Relaxed surfaces of CsTi2W5N28Si14 (Pm)

Miller indices refer to the conventional cell with roughly a = 7.7 Å, b = 13.0 Å, c = 7.7 Å, beta = 120.0°. A slab's termination, or an adsorbate's site, needn't be the most stable one. Unless it was free, the lattice is the bulk crystal's, which may come from another functional.

A (010) slab with O added as an adsorbate (2 Cs, 56 N, 1 O, 28 Si, 4 Ti and 10 W atoms, net moment 2 μB), relaxed in r2SCAN with the first 57 atoms held:
101
Lattice="7.664 0 0 0.0212 13.2743 0 0 0 29.3573" pbc="T T F"
Cs 6.074 0.358 7.237
N 7.653 0 9.939
N 2.747 0.941 9.918
N 5.479 1.884 9.939
N 0.544 2.827 9.913
N 3.287 3.788 9.912
N 6.024 4.732 9.906
N 1.098 5.682 9.904
N 3.837 6.633 9.933
N 6.581 7.583 9.908
N 1.649 8.538 9.935
N 4.392 9.482 9.902
N 7.126 10.444 9.914
N 2.205 11.381 9.908
N 4.952 12.335 9.909
Si 2.194 2.527 10.438
Si 7.666 4.422 10.423
Si 2.736 5.373 10.449
Si 5.484 6.32 10.445
Si 0.557 7.264 10.446
Si 6.034 9.161 10.421
Si 3.845 11.053 10.429
Si 4.374 0.629 10.508
Si 7.124 1.587 10.537
Si 4.924 3.487 10.463
Si 3.295 8.217 10.473
Si 1.106 10.117 10.456
Si 6.585 12.001 10.507
Si 1.67 12.954 10.474
N 4.392 0.6 12.217
N 7.125 1.588 12.229
N 2.199 2.514 12.169
N 4.911 3.517 12.188
N 7.659 4.396 12.163
N 2.703 5.362 12.183
N 5.523 6.313 12.173
N 0.566 7.231 12.179
N 3.309 8.235 12.188
N 6.046 9.163 12.156
N 1.083 10.174 12.184
N 3.842 11.051 12.164
N 6.549 12.015 12.218
N 1.693 12.959 12.192
W 2.756 0.944 13.443
W 0.567 2.838 13.439
W 3.264 3.795 13.424
W 6.035 4.744 13.426
W 1.065 5.649 13.411
Ti 3.89 6.657 13.402
W 6.599 7.581 13.415
Ti 1.662 8.585 13.405
W 4.409 9.475 13.418
W 7.107 10.432 13.433
W 2.213 11.381 13.432
W 4.908 12.286 13.446
Ti 0.047 0.019 13.456
Ti 5.483 1.948 13.452
N 2.713 5.376 14.625
N 0.57 7.243 14.634
N 3.308 8.227 14.634
N 4.39 0.594 14.683
N 7.133 1.586 14.667
N 2.208 2.518 14.692
N 4.902 3.528 14.673
N 7.662 4.418 14.734
N 5.513 6.326 14.65
N 6.041 9.152 14.685
N 1.087 10.164 14.666
N 3.837 11.035 14.694
N 6.544 11.999 14.675
N 1.699 12.955 14.687
Si 7.065 1.496 16.349
Si 2.742 5.393 16.325
Si 3.294 8.226 16.347
Si 4.388 0.601 16.412
Si 2.279 2.491 16.386
Si 4.938 3.491 16.392
Si 5.479 6.334 16.369
Si 0.562 7.292 16.356
Si 6.033 9.157 16.421
Si 1.105 10.12 16.397
Si 3.845 11.047 16.437
Si 6.576 11.977 16.409
Si 1.664 12.942 16.41
Si 7.659 4.453 16.555
N 5.469 1.896 16.929
N 0.579 2.761 16.858
N 3.278 3.807 16.944
N 5.98 4.769 16.939
N 1.137 5.743 16.925
N 3.831 6.637 16.905
N 6.587 7.577 16.922
N 1.656 8.54 16.901
N 4.391 9.466 16.938
N 7.13 10.412 16.941
N 2.204 11.37 16.948
N 7.674 13.24 16.931
N 2.755 0.93 16.957
N 4.945 12.306 16.957
O 0.347 3.52 18.11
Cs 2.273 5.026 19.73

A (010) slab with O added as an adsorbate (2 Cs, 56 N, 1 O, 28 Si, 4 Ti and 10 W atoms, net moment 2 μB), relaxed in r2SCAN with the first 57 atoms held:
101
Lattice="7.664 0 0 0.0212 13.2743 0 0 0 29.3573" pbc="T T F"
Cs 6.074 0.358 7.237
N 7.653 0 9.939
N 2.747 0.941 9.918
N 5.479 1.884 9.939
N 0.544 2.827 9.913
N 3.287 3.788 9.912
N 6.024 4.732 9.906
N 1.098 5.682 9.904
N 3.837 6.633 9.933
N 6.581 7.583 9.908
N 1.649 8.538 9.935
N 4.392 9.482 9.902
N 7.126 10.444 9.914
N 2.205 11.381 9.908
N 4.952 12.335 9.909
Si 2.194 2.527 10.438
Si 7.666 4.422 10.423
Si 2.736 5.373 10.449
Si 5.484 6.32 10.445
Si 0.557 7.264 10.446
Si 6.034 9.161 10.421
Si 3.845 11.053 10.429
Si 4.374 0.629 10.508
Si 7.124 1.587 10.537
Si 4.924 3.487 10.463
Si 3.295 8.217 10.473
Si 1.106 10.117 10.456
Si 6.585 12.001 10.507
Si 1.67 12.954 10.474
N 4.392 0.6 12.217
N 7.125 1.588 12.229
N 2.199 2.514 12.169
N 4.911 3.517 12.188
N 7.659 4.396 12.163
N 2.703 5.362 12.183
N 5.523 6.313 12.173
N 0.566 7.231 12.179
N 3.309 8.235 12.188
N 6.046 9.163 12.156
N 1.083 10.174 12.184
N 3.842 11.051 12.164
N 6.549 12.015 12.218
N 1.693 12.959 12.192
W 2.756 0.944 13.443
W 0.567 2.838 13.439
W 3.264 3.795 13.424
W 6.035 4.744 13.426
W 1.065 5.649 13.411
Ti 3.89 6.657 13.402
W 6.599 7.581 13.415
Ti 1.662 8.585 13.405
W 4.409 9.475 13.418
W 7.107 10.432 13.433
W 2.213 11.381 13.432
W 4.908 12.286 13.446
Ti 0.047 0.019 13.456
Ti 5.483 1.948 13.452
N 2.704 5.375 14.645
N 0.573 7.239 14.634
N 3.308 8.226 14.634
N 4.386 0.594 14.676
N 7.13 1.599 14.668
N 2.202 2.525 14.699
N 4.904 3.535 14.672
N 7.662 4.415 14.69
N 5.519 6.325 14.67
N 6.044 9.148 14.694
N 1.088 10.155 14.667
N 3.836 11.035 14.694
N 6.545 12.001 14.674
N 1.7 12.95 14.683
Si 0.611 7.256 16.328
Si 3.311 8.22 16.337
Si 4.376 0.627 16.411
Si 7.115 1.583 16.384
Si 2.188 2.523 16.436
Si 4.921 3.47 16.404
Si 7.662 4.416 16.427
Si 2.74 5.358 16.369
Si 5.448 6.271 16.374
Si 6.017 9.223 16.409
Si 1.103 10.125 16.392
Si 3.838 11.066 16.437
Si 6.578 12.022 16.41
Si 1.661 12.96 16.413
N 7.658 0.002 16.923
N 2.736 0.946 16.946
N 5.469 1.896 16.919
N 0.546 2.847 16.95
N 3.282 3.798 16.939
N 6.021 4.732 16.944
N 1.106 5.694 16.939
N 3.827 6.631 16.914
N 6.594 7.58 16.937
N 1.661 8.526 16.908
N 4.385 9.477 16.942
N 7.131 10.438 16.942
N 2.198 11.372 16.948
N 4.938 12.323 16.951
O 6.739 7.554 18.372
Cs 1.387 7.193 19.818

A (010) slab with O added as an adsorbate (2 Cs, 56 N, 1 O, 28 Si, 4 Ti and 10 W atoms, net moment 2 μB), relaxed in r2SCAN with the first 57 atoms held:
101
Lattice="7.664 0 0 0.0212 13.2743 0 0 0 29.3573" pbc="T T F"
Cs 6.074 0.358 7.237
N 7.653 0 9.939
N 2.747 0.941 9.918
N 5.479 1.884 9.939
N 0.544 2.827 9.913
N 3.287 3.788 9.912
N 6.024 4.732 9.906
N 1.098 5.682 9.904
N 3.837 6.633 9.933
N 6.581 7.583 9.908
N 1.649 8.538 9.935
N 4.392 9.482 9.902
N 7.126 10.444 9.914
N 2.205 11.381 9.908
N 4.952 12.335 9.909
Si 2.194 2.527 10.438
Si 7.666 4.422 10.423
Si 2.736 5.373 10.449
Si 5.484 6.32 10.445
Si 0.557 7.264 10.446
Si 6.034 9.161 10.421
Si 3.845 11.053 10.429
Si 4.374 0.629 10.508
Si 7.124 1.587 10.537
Si 4.924 3.487 10.463
Si 3.295 8.217 10.473
Si 1.106 10.117 10.456
Si 6.585 12.001 10.507
Si 1.67 12.954 10.474
N 4.392 0.6 12.217
N 7.125 1.588 12.229
N 2.199 2.514 12.169
N 4.911 3.517 12.188
N 7.659 4.396 12.163
N 2.703 5.362 12.183
N 5.523 6.313 12.173
N 0.566 7.231 12.179
N 3.309 8.235 12.188
N 6.046 9.163 12.156
N 1.083 10.174 12.184
N 3.842 11.051 12.164
N 6.549 12.015 12.218
N 1.693 12.959 12.192
W 2.756 0.944 13.443
W 0.567 2.838 13.439
W 3.264 3.795 13.424
W 6.035 4.744 13.426
W 1.065 5.649 13.411
Ti 3.89 6.657 13.402
W 6.599 7.581 13.415
Ti 1.662 8.585 13.405
W 4.409 9.475 13.418
W 7.107 10.432 13.433
W 2.213 11.381 13.432
W 4.908 12.286 13.446
Ti 0.047 0.019 13.456
Ti 5.483 1.948 13.452
N 2.709 5.375 14.636
N 0.566 7.229 14.647
N 3.309 8.224 14.636
N 4.387 0.595 14.679
N 7.129 1.602 14.671
N 2.205 2.526 14.703
N 4.907 3.534 14.673
N 7.658 4.412 14.698
N 5.517 6.318 14.66
N 6.042 9.153 14.686
N 1.088 10.16 14.665
N 3.838 11.035 14.692
N 6.545 12.002 14.672
N 1.7 12.952 14.683
Si 2.745 5.377 16.346
Si 3.29 8.231 16.347
Si 4.377 0.612 16.411
Si 7.116 1.576 16.384
Si 2.19 2.511 16.435
Si 4.895 3.432 16.374
Si 0.067 4.408 16.415
Si 5.476 6.381 16.359
Si 0.561 7.269 16.377
Si 6.036 9.174 16.423
Si 1.103 10.121 16.398
Si 3.844 11.054 16.438
Si 6.579 12.008 16.409
Si 1.661 12.951 16.413
N 5.466 1.891 16.924
N 3.283 3.803 16.947
N 6.022 4.744 16.948
N 1.122 5.69 16.942
N 3.836 6.636 16.912
N 6.587 7.588 16.929
N 1.652 8.531 16.902
N 4.39 9.469 16.937
N 7.13 10.431 16.937
N 2.202 11.371 16.944
N 7.679 13.272 16.923
N 2.739 0.941 16.951
N 0.555 2.837 16.958
N 4.941 12.315 16.952
O 5.932 4.773 18.386
Cs 3.68 5.215 19.844

A (010) slab (2 Cs, 56 N, 28 Si, 4 Ti and 10 W atoms, net moment 2 μB), relaxed in r2SCAN with the first 57 atoms held:
100
Lattice="7.664 0 0 0.0212 13.2743 0 0 0 29.3573" pbc="T T F"
Cs 6.074 0.358 7.237
N 7.653 0 9.939
N 2.747 0.941 9.918
N 5.479 1.884 9.939
N 0.544 2.827 9.913
N 3.287 3.788 9.912
N 6.024 4.732 9.906
N 1.098 5.682 9.904
N 3.837 6.633 9.933
N 6.581 7.583 9.908
N 1.649 8.538 9.935
N 4.392 9.482 9.902
N 7.126 10.444 9.914
N 2.205 11.381 9.908
N 4.952 12.335 9.909
Si 2.194 2.527 10.438
Si 7.666 4.422 10.423
Si 2.736 5.373 10.449
Si 5.484 6.32 10.445
Si 0.557 7.264 10.446
Si 6.034 9.161 10.421
Si 3.845 11.053 10.429
Si 4.374 0.629 10.508
Si 7.124 1.587 10.537
Si 4.924 3.487 10.463
Si 3.295 8.217 10.473
Si 1.106 10.117 10.456
Si 6.585 12.001 10.507
Si 1.67 12.954 10.474
N 4.392 0.6 12.217
N 7.125 1.588 12.229
N 2.199 2.514 12.169
N 4.911 3.517 12.188
N 7.659 4.396 12.163
N 2.703 5.362 12.183
N 5.523 6.313 12.173
N 0.566 7.231 12.179
N 3.309 8.235 12.188
N 6.046 9.163 12.156
N 1.083 10.174 12.184
N 3.842 11.051 12.164
N 6.549 12.015 12.218
N 1.693 12.959 12.192
W 2.756 0.944 13.443
W 0.567 2.838 13.439
W 3.264 3.795 13.424
W 6.035 4.744 13.426
W 1.065 5.649 13.411
Ti 3.89 6.657 13.402
W 6.599 7.581 13.415
Ti 1.662 8.585 13.405
W 4.409 9.475 13.418
W 7.107 10.432 13.433
W 2.213 11.381 13.432
W 4.908 12.286 13.446
Ti 0.047 0.019 13.456
Ti 5.483 1.948 13.452
N 2.706 5.378 14.639
N 0.571 7.237 14.64
N 3.304 8.225 14.628
N 4.387 0.594 14.678
N 7.131 1.599 14.669
N 2.203 2.526 14.701
N 4.905 3.536 14.673
N 7.663 4.414 14.693
N 5.515 6.322 14.665
N 6.042 9.152 14.689
N 1.089 10.154 14.67
N 3.838 11.034 14.694
N 6.545 12 14.674
N 1.701 12.95 14.684
Si 0.552 7.266 16.35
Si 3.303 8.224 16.32
Si 4.379 0.627 16.411
Si 7.116 1.58 16.384
Si 2.191 2.524 16.436
Si 4.927 3.48 16.402
Si 7.666 4.416 16.429
Si 2.742 5.364 16.351
Si 5.491 6.317 16.384
Si 6.036 9.165 16.42
Si 1.103 10.124 16.394
Si 3.845 11.059 16.435
Si 6.579 12.01 16.408
Si 1.663 12.957 16.413
N 2.738 0.946 16.95
N 5.471 1.901 16.922
N 3.284 3.806 16.944
N 6.026 4.744 16.949
N 1.109 5.698 16.948
N 3.831 6.638 16.918
N 6.589 7.579 16.94
N 1.657 8.522 16.919
N 4.387 9.464 16.945
N 7.129 10.425 16.945
N 7.68 13.271 16.925
N 0.549 2.845 16.955
N 2.203 11.369 16.951
N 4.94 12.32 16.954
Cs 2.255 7.007 19.619
